Relaxed structures from a DFT study of Hf on Si's site next to interstitial O in SiO2 (P3221)

They can include metastable forms, forms that only their symmetry keeps from distorting, and reference structures, such as a clean host or a free molecule. Many lattices were held, and may come from another functional. Learned potentials proposed many of the starting structures, and made any amorphous part.

A supercell with the defect (1 Hf, 97 O and 47 Si atoms, charge -1, net moment 1 μB), relaxed in HSE06:
145
Lattice="-12.2981 4.2602 0 -2.4596 -12.7805 0 7.3788 4.2602 10.8321" pbc="T T T"
Si -3.611 -6.268 0.013
Si -10.997 -1.987 0.004
Si -8.546 2.245 0.021
Si -8.559 -6.194 0.097
O -11.992 -6.216 0.459
O -4.626 -10.275 0.611
O -4.566 -1.757 0.61
O -9.52 -1.696 0.563
O -12.005 2.425 0.629
O -7.094 -5.956 0.72
O -2.165 -6.019 0.673
O -7.105 2.505 0.69
O -7.032 -2.484 1.012
O -2.172 -11.032 1.143
O -2.156 -2.545 1.139
O -4.633 -6.759 1.159
O -9.562 -6.711 1.248
O -11.994 -2.489 1.172
O -9.557 1.712 1.162
O -4.62 1.818 1.184
Si -11.097 -6.624 1.744
Si -8.484 -2.272 1.676
Si -3.624 -10.752 1.782
Si -6.069 -6.497 1.837
Si -1.143 -6.49 1.837
Si -3.597 -2.258 1.798
Si -11.016 1.931 1.809
Si -6.071 2.042 1.836
O -8.979 -3.681 2.221
O -11.546 -8.057 2.346
O -6.584 -7.885 2.468
O -1.623 -7.891 2.47
O 0.783 -3.692 2.497
O -4.137 -3.612 2.48
O -6.53 0.661 2.504
O -1.676 0.661 2.46
O -8.326 -1.164 2.839
O -3.545 -9.605 2.911
O -11.29 -5.526 2.881
O -3.526 -1.114 2.933
O -5.958 -5.408 3.014
O -1.121 -5.368 2.991
O 1.319 -1.202 2.962
O -6.012 3.17 2.986
Si -7.525 -8.485 3.633
Si -2.569 -8.527 3.609
Si -7.5 -0.029 3.59
Si -2.628 0.04 3.603
Si -10 4.182 3.563
Si -5.041 -4.256 3.654
Si -0.213 -4.212 3.668
Hf -10.228 -4.104 3.678
O -10.592 -2.096 3.742
O -1.177 -2.981 4.122
O -8.494 1.062 4.241
O 1.389 1.073 4.221
O -3.58 1.184 4.218
O -3.472 -7.372 4.272
O -8.454 -7.342 4.273
O -5.992 -3.14 4.308
O -9.058 3.569 4.721
O -1.701 -9.238 4.758
O -4.102 -4.885 4.804
O -6.596 -0.637 4.779
O -1.74 -0.549 4.813
O -4.133 3.666 4.794
O 0.621 -7.632 4.922
O -8.984 -4.852 4.966
O 0.497 -4.666 5.035
Si -3.54 -6.258 5.436
Si 1.173 -6.129 5.432
Si -1.212 -1.967 5.378
Si -8.579 2.188 5.393
Si 1.328 2.182 5.389
Si -3.625 2.269 5.413
Si -8.47 -6.263 5.482
Si -6.111 -2.012 5.454
O -9.585 -1.759 6.022
O 0.239 -1.736 6.038
O 2.792 2.388 6.035
O -6.977 -6.122 6.064
O -2.097 -5.963 6.069
O -4.667 -1.753 6.119
O -7.13 2.436 6.053
O -2.166 2.471 6.063
O -2.203 -2.515 6.532
O 2.684 -2.541 6.539
O 0.31 1.694 6.546
O -4.52 -6.813 6.599
O -7.137 -2.492 6.594
O -4.643 1.753 6.552
O -7.005 5.964 6.634
O 0.404 -6.309 6.928
Si -5.986 -6.609 7.228
Si -3.626 -2.259 7.239
Si 1.238 -2.253 7.196
Si -8.618 -2.24 7.197
Si -6.099 1.978 7.202
Si -1.125 2.004 7.208
Si 3.813 1.952 7.212
Si -1.134 -6.347 7.315
O 3.336 0.553 7.849
O 3.204 -7.874 7.893
O -1.624 -7.788 7.865
O -4.143 -3.629 7.91
O 0.674 -3.568 7.912
O -6.595 0.602 7.867
O -1.654 0.662 7.919
O -4.07 4.799 7.871
O 1.378 -1.111 8.332
O -6.022 3.114 8.345
O -0.999 3.17 8.314
O -5.946 -5.491 8.383
O 3.771 -5.369 8.355
O -3.505 -1.129 8.381
O 3.83 3.094 8.356
O -1.318 -5.26 8.509
Si 2.283 -8.538 9.028
Si -5.084 -4.304 9.032
Si -7.549 -0.021 9.01
Si 2.349 -0.014 8.987
Si -5.077 4.238 9.002
Si -0.087 4.314 8.99
Si -0.233 -4.209 9.076
Si -2.606 0.023 9.053
O -6.134 -3.229 9.617
O 1.463 1.194 9.567
O -6.012 5.396 9.614
O 1.335 -7.443 9.727
O 3.858 -3.129 9.692
O -3.577 1.148 9.674
O -1.06 5.395 9.687
O -1.096 -3.058 9.787
O 0.758 -4.901 10.149
O -6.609 -0.69 10.137
O 0.881 3.689 10.119
O -4.166 -4.895 10.219
O -1.693 -0.575 10.236
O 3.231 -0.642 10.184
O -4.193 3.635 10.203
O 5.694 3.608 10.175
Si 1.379 2.294 10.742
Si 1.285 -6.262 10.82
Si -6.12 -2.089 10.758
Si 6.217 2.224 10.806
